Relaxed structures from a DFT study of CO adsorbed on Al-terminated RuAl(100) precovered with 5.6 I per nm²

They can include metastable forms and reference structures, such as a clean host or a free molecule. Learned potentials proposed many of the starting structures, and made any amorphous part.

A slab (Al48CI6ORu36), relaxed in rev-vdW-DF2 with the first 48 atoms held:
92
Lattice="10.7907 0 0 -4.1503 9.9606 0 0 0 25" pbc="T T F"
Al 0 0 6
Al 4.15 0.83 6
Al 8.3 1.66 6
Al 1.66 2.49 6
Al 5.81 3.32 6
Al -0.83 4.15 6
Al 3.32 4.98 6
Al 7.471 5.81 6
Al 0.83 6.64 6
Al 4.98 7.471 6
Al -1.66 8.3 6
Al 2.49 9.131 6
Ru 2.075 0.415 7.496
Ru 6.225 1.245 7.496
Ru -0.415 2.075 7.496
Ru 3.735 2.905 7.496
Ru 7.886 3.735 7.496
Ru 1.245 4.565 7.496
Ru 5.395 5.395 7.496
Ru -1.245 6.225 7.496
Ru 2.905 7.056 7.496
Ru 7.055 7.886 7.496
Ru 0.415 8.716 7.496
Ru 4.565 9.546 7.496
Al 0 0 8.993
Al 4.15 0.83 8.993
Al 8.3 1.66 8.993
Al 1.66 2.49 8.993
Al 5.81 3.32 8.993
Al -0.83 4.15 8.993
Al 3.32 4.98 8.993
Al 7.471 5.81 8.993
Al 0.83 6.64 8.993
Al 4.98 7.471 8.993
Al -1.66 8.3 8.993
Al 2.49 9.131 8.993
Ru 2.075 0.415 10.489
Ru 6.225 1.245 10.489
Ru -0.415 2.075 10.489
Ru 3.735 2.905 10.489
Ru 7.886 3.735 10.489
Ru 1.245 4.565 10.489
Ru 5.395 5.395 10.489
Ru -1.245 6.225 10.489
Ru 2.905 7.056 10.489
Ru 7.055 7.886 10.489
Ru 0.415 8.716 10.489
Ru 4.565 9.546 10.489
Al 0.017 0.021 11.983
Al 4.162 0.811 12.011
Al 8.31 1.644 11.991
Al 1.648 2.467 11.983
Al 5.834 3.308 11.963
Al -0.811 4.148 11.991
Al 3.303 5.018 11.954
Al 7.491 5.793 11.963
Al 0.793 6.652 12.012
Al 4.939 7.472 11.954
Al -1.638 8.297 12.011
Al 2.465 9.161 12.012
Ru 3.752 2.965 13.448
Ru 5.382 5.404 13.44
Ru 7.007 7.847 13.448
Ru 2.113 0.39 13.508
Ru 7.92 3.712 13.483
Ru 1.277 4.545 13.486
Ru 2.818 7.114 13.515
Ru 4.597 9.524 13.486
Ru 6.203 1.26 13.553
Ru -0.398 2.064 13.612
Ru -1.268 6.241 13.553
Ru 0.418 8.714 14.303
Al 3.347 5.023 14.835
Al 4.951 7.429 14.835
Al 8.309 1.643 14.901
Al 1.695 2.485 14.88
Al 5.851 3.38 14.861
Al -0.811 4.149 14.901
Al 7.431 5.75 14.86
Al -4.132 9.93 14.88
Al 4.084 1.094 14.966
Al 0.802 6.366 15
Al -1.929 8.26 14.966
Al 2.733 9.262 15
C 0.408 8.72 16.15
I 3.724 6.509 17.211
I 3.048 2.128 17.334
I 6.834 4.436 17.262
O 0.409 8.72 17.326
I -3.282 8.819 17.334
I 7.665 0.554 17.378
I -0.054 5.162 17.378

A slab (Al48CI6ORu36), relaxed in rev-vdW-DF2 with the first 48 atoms held:
92
Lattice="10.7907 0 0 -4.1503 9.9606 0 0 0 25" pbc="T T F"
Al 0 0 6
Al 4.15 0.83 6
Al 8.3 1.66 6
Al 1.66 2.49 6
Al 5.81 3.32 6
Al -0.83 4.15 6
Al 3.32 4.98 6
Al 7.471 5.81 6
Al 0.83 6.64 6
Al 4.98 7.471 6
Al -1.66 8.3 6
Al 2.49 9.131 6
Ru 2.075 0.415 7.496
Ru 6.225 1.245 7.496
Ru -0.415 2.075 7.496
Ru 3.735 2.905 7.496
Ru 7.886 3.735 7.496
Ru 1.245 4.565 7.496
Ru 5.395 5.395 7.496
Ru -1.245 6.225 7.496
Ru 2.905 7.056 7.496
Ru 7.055 7.886 7.496
Ru 0.415 8.716 7.496
Ru 4.565 9.546 7.496
Al 0 0 8.993
Al 4.15 0.83 8.993
Al 8.3 1.66 8.993
Al 1.66 2.49 8.993
Al 5.81 3.32 8.993
Al -0.83 4.15 8.993
Al 3.32 4.98 8.993
Al 7.471 5.81 8.993
Al 0.83 6.64 8.993
Al 4.98 7.471 8.993
Al -1.66 8.3 8.993
Al 2.49 9.131 8.993
Ru 2.075 0.415 10.489
Ru 6.225 1.245 10.489
Ru -0.415 2.075 10.489
Ru 3.735 2.905 10.489
Ru 7.886 3.735 10.489
Ru 1.245 4.565 10.489
Ru 5.395 5.395 10.489
Ru -1.245 6.225 10.489
Ru 2.905 7.056 10.489
Ru 7.055 7.886 10.489
Ru 0.415 8.716 10.489
Ru 4.565 9.546 10.489
Al 4.188 0.812 12.026
Al 8.28 1.666 11.976
Al 1.68 2.465 11.956
Al 5.824 3.304 11.976
Al -0.843 4.167 11.976
Al 3.3 5.006 11.956
Al 7.491 5.804 11.976
Al 0.793 6.658 12.025
Al 4.949 7.479 11.957
Al -1.629 8.273 12.026
Al 2.459 9.158 12.026
Al -4.119 9.951 11.956
Ru 2.115 0.388 13.491
Ru -0.376 2.049 13.483
Ru 3.756 2.968 13.461
Ru 7.886 3.736 13.459
Ru 1.225 4.503 13.462
Ru 5.356 5.421 13.484
Ru 2.865 7.083 13.491
Ru 7.005 7.843 13.462
Ru 4.616 9.589 13.462
Ru 6.227 1.248 13.641
Ru -1.247 6.223 13.641
Ru 0.415 8.716 14.212
Al 1.711 2.462 14.847
Al 3.269 5.009 14.848
Al 4.934 7.507 14.847
Al -4.104 9.924 14.848
Al 8.338 1.718 14.887
Al 5.849 3.377 14.888
Al -0.868 4.093 14.887
Al 7.432 5.753 14.887
Al 4.092 1.082 14.977
Al 0.888 6.39 14.977
Al -1.914 8.257 14.977
Al 2.745 9.174 14.977
C 0.415 8.715 16.059
O 0.415 8.715 17.235
I 3.175 1.95 17.347
I 9.499 2.66 17.274
I 6.274 4.809 17.275
I 1.802 5.525 17.349
I 3.898 8.663 17.347
I -3.065 8.768 17.348

A slab (Al48CI6ORu36), relaxed in rev-vdW-DF2 with the first 48 atoms held:
92
Lattice="10.7907 0 0 -4.1503 9.9606 0 0 0 25" pbc="T T F"
Al 0 0 6
Al 4.15 0.83 6
Al 8.3 1.66 6
Al 1.66 2.49 6
Al 5.81 3.32 6
Al -0.83 4.15 6
Al 3.32 4.98 6
Al 7.471 5.81 6
Al 0.83 6.64 6
Al 4.98 7.471 6
Al -1.66 8.3 6
Al 2.49 9.131 6
Ru 2.075 0.415 7.496
Ru 6.225 1.245 7.496
Ru -0.415 2.075 7.496
Ru 3.735 2.905 7.496
Ru 7.886 3.735 7.496
Ru 1.245 4.565 7.496
Ru 5.395 5.395 7.496
Ru -1.245 6.225 7.496
Ru 2.905 7.056 7.496
Ru 7.055 7.886 7.496
Ru 0.415 8.716 7.496
Ru 4.565 9.546 7.496
Al 0 0 8.993
Al 4.15 0.83 8.993
Al 8.3 1.66 8.993
Al 1.66 2.49 8.993
Al 5.81 3.32 8.993
Al -0.83 4.15 8.993
Al 3.32 4.98 8.993
Al 7.471 5.81 8.993
Al 0.83 6.64 8.993
Al 4.98 7.471 8.993
Al -1.66 8.3 8.993
Al 2.49 9.131 8.993
Ru 2.075 0.415 10.489
Ru 6.225 1.245 10.489
Ru -0.415 2.075 10.489
Ru 3.735 2.905 10.489
Ru 7.886 3.735 10.489
Ru 1.245 4.565 10.489
Ru 5.395 5.395 10.489
Ru -1.245 6.225 10.489
Ru 2.905 7.056 10.489
Ru 7.055 7.886 10.489
Ru 0.415 8.716 10.489
Ru 4.565 9.546 10.489
Al 3.305 5.007 11.932
Al 0.019 0.011 11.978
Al 4.188 0.793 12.024
Al 8.288 1.661 12.003
Al 1.649 2.464 11.968
Al 5.854 3.296 11.983
Al -0.832 4.15 11.983
Al 7.489 5.792 11.97
Al 0.792 6.665 12.008
Al 4.942 7.49 11.96
Al -1.637 8.3 12.012
Al 2.467 9.162 12.031
Ru 3.76 2.941 13.411
Ru 5.376 5.417 13.445
Ru 2.107 0.398 13.502
Ru 7.92 3.724 13.51
Ru 1.247 4.537 13.457
Ru -1.263 6.248 13.549
Ru 2.838 7.075 13.492
Ru 7.008 7.85 13.458
Ru 4.605 9.572 13.493
Ru -0.396 2.066 13.561
Ru 6.226 1.243 13.658
Ru 0.411 8.722 14.242
Al 3.318 4.98 14.723
Al 4.952 7.47 14.846
Al 1.684 2.492 14.856
Al 5.853 3.389 14.881
Al -0.822 4.151 14.905
Al 7.435 5.759 14.874
Al -4.128 9.939 14.894
Al 4.069 1.105 14.969
Al 8.34 1.679 15.004
Al 0.827 6.391 14.982
Al -1.917 8.26 14.971
Al 2.754 9.146 14.993
C 0.419 8.814 16.088
I 2.971 2.248 17.312
I 6.418 4.762 17.268
I 3.725 7.835 17.288
I -3.092 8.808 17.337
O 0.435 8.884 17.263
I 0.014 5.308 17.355
I 8.82 1.68 17.567

A slab (Al48CI6ORu36), relaxed in rev-vdW-DF2 with the first 48 atoms held:
92
Lattice="10.7907 0 0 -4.1503 9.9606 0 0 0 25" pbc="T T F"
Al 0 0 6
Al 4.15 0.83 6
Al 8.3 1.66 6
Al 1.66 2.49 6
Al 5.81 3.32 6
Al -0.83 4.15 6
Al 3.32 4.98 6
Al 7.471 5.81 6
Al 0.83 6.64 6
Al 4.98 7.471 6
Al -1.66 8.3 6
Al 2.49 9.131 6
Ru 2.075 0.415 7.496
Ru 6.225 1.245 7.496
Ru -0.415 2.075 7.496
Ru 3.735 2.905 7.496
Ru 7.886 3.735 7.496
Ru 1.245 4.565 7.496
Ru 5.395 5.395 7.496
Ru -1.245 6.225 7.496
Ru 2.905 7.056 7.496
Ru 7.055 7.886 7.496
Ru 0.415 8.716 7.496
Ru 4.565 9.546 7.496
Al 0 0 8.993
Al 4.15 0.83 8.993
Al 8.3 1.66 8.993
Al 1.66 2.49 8.993
Al 5.81 3.32 8.993
Al -0.83 4.15 8.993
Al 3.32 4.98 8.993
Al 7.471 5.81 8.993
Al 0.83 6.64 8.993
Al 4.98 7.471 8.993
Al -1.66 8.3 8.993
Al 2.49 9.131 8.993
Ru 2.075 0.415 10.489
Ru 6.225 1.245 10.489
Ru -0.415 2.075 10.489
Ru 3.735 2.905 10.489
Ru 7.886 3.735 10.489
Ru 1.245 4.565 10.489
Ru 5.395 5.395 10.489
Ru -1.245 6.225 10.489
Ru 2.905 7.056 10.489
Ru 7.055 7.886 10.489
Ru 0.415 8.716 10.489
Ru 4.565 9.546 10.489
Al 4.967 7.451 11.946
Al 4.155 0.808 12.005
Al 8.28 1.676 11.97
Al 1.649 2.463 11.958
Al 5.819 3.321 11.984
Al -0.859 4.171 12.005
Al 3.331 5.015 11.96
Al 7.504 5.779 12.007
Al 0.788 6.666 12.019
Al -1.623 8.291 12.034
Al 2.461 9.146 11.995
Al -4.107 9.954 11.962
Ru 1.26 4.543 13.437
Ru 4.612 9.554 13.44
Ru 2.114 0.425 13.531
Ru 6.203 1.237 13.505
Ru -0.431 2.042 13.472
Ru 3.697 2.95 13.457
Ru 5.395 5.38 13.521
Ru 2.869 7.109 13.484
Ru 7.042 7.848 13.456
Ru 7.882 3.711 13.572
Ru -1.237 6.237 13.657
Ru 0.425 8.726 14.229
Al 4.982 7.456 14.738
Al 8.291 1.643 14.887
Al 1.587 2.51 14.864
Al 5.787 3.312 14.899
Al -0.807 4.103 14.904
Al 3.33 5.016 14.857
Al -4.126 9.944 14.854
Al 4.108 1.087 14.97
Al 7.445 5.76 14.994
Al 0.925 6.394 14.966
Al -1.917 8.291 14.99
Al 2.736 9.229 14.956
C 0.401 8.692 16.078
I 7.829 0.291 17.328
I 4.502 2.287 17.337
I 0.144 3.151 17.287
I 2.614 6.024 17.296
O 0.383 8.659 17.254
I -3.067 9.238 17.318
I 7.23 5.336 17.561

A slab (Al48I6Ru36), relaxed in rev-vdW-DF2 with the first 48 atoms held:
90
Lattice="10.7907 0 0 -4.1503 9.9606 0 0 0 25" pbc="T T F"
Al 0 0 6
Al 4.15 0.83 6
Al 8.3 1.66 6
Al 1.66 2.49 6
Al 5.81 3.32 6
Al -0.83 4.15 6
Al 3.32 4.98 6
Al 7.471 5.81 6
Al 0.83 6.64 6
Al 4.98 7.471 6
Al -1.66 8.3 6
Al 2.49 9.131 6
Ru 2.075 0.415 7.496
Ru 6.225 1.245 7.496
Ru -0.415 2.075 7.496
Ru 3.735 2.905 7.496
Ru 7.886 3.735 7.496
Ru 1.245 4.565 7.496
Ru 5.395 5.395 7.496
Ru -1.245 6.225 7.496
Ru 2.905 7.056 7.496
Ru 7.055 7.886 7.496
Ru 0.415 8.716 7.496
Ru 4.565 9.546 7.496
Al 0 0 8.993
Al 4.15 0.83 8.993
Al 8.3 1.66 8.993
Al 1.66 2.49 8.993
Al 5.81 3.32 8.993
Al -0.83 4.15 8.993
Al 3.32 4.98 8.993
Al 7.471 5.81 8.993
Al 0.83 6.64 8.993
Al 4.98 7.471 8.993
Al -1.66 8.3 8.993
Al 2.49 9.131 8.993
Ru 2.075 0.415 10.489
Ru 6.225 1.245 10.489
Ru -0.415 2.075 10.489
Ru 3.735 2.905 10.489
Ru 7.886 3.735 10.489
Ru 1.245 4.565 10.489
Ru 5.395 5.395 10.489
Ru -1.245 6.225 10.489
Ru 2.905 7.056 10.489
Ru 7.055 7.886 10.489
Ru 0.415 8.716 10.489
Ru 4.565 9.546 10.489
Al 10.781 0.019 11.994
Al 4.16 0.811 11.994
Al 8.324 1.637 12
Al 1.639 2.491 11.994
Al 5.831 3.318 11.964
Al -0.8 4.138 12
Al 3.311 4.998 11.964
Al 7.48 5.792 11.964
Al 0.8 6.652 12
Al 4.96 7.473 11.964
Al -1.639 8.299 11.994
Al 2.467 9.154 12
Ru 2.075 0.415 13.47
Ru 6.213 1.282 13.519
Ru 3.759 2.939 13.481
Ru 7.935 3.702 13.497
Ru 1.284 4.568 13.52
Ru 5.395 5.395 13.457
Ru -1.284 6.223 13.519
Ru 2.855 7.089 13.496
Ru 7.033 7.851 13.481
Ru 4.578 9.509 13.52
Ru -0.413 2.074 13.67
Ru 0.413 8.717 13.671
Al 4.115 0.881 14.898
Al 8.275 1.589 14.925
Al 1.721 2.477 14.897
Al 5.849 3.365 14.866
Al -0.774 4.201 14.926
Al 3.347 5.032 14.864
Al 7.444 5.758 14.865
Al 0.774 6.589 14.925
Al 4.943 7.426 14.864
Al -1.72 8.314 14.898
Al 2.516 9.202 14.925
Al -4.115 9.91 14.897
I 6.947 4.361 17.247
I 3.841 6.432 17.244
I 3.151 2.029 17.3
I -3.151 8.762 17.3
I 7.47 0.415 17.352
I -0.001 5.396 17.352
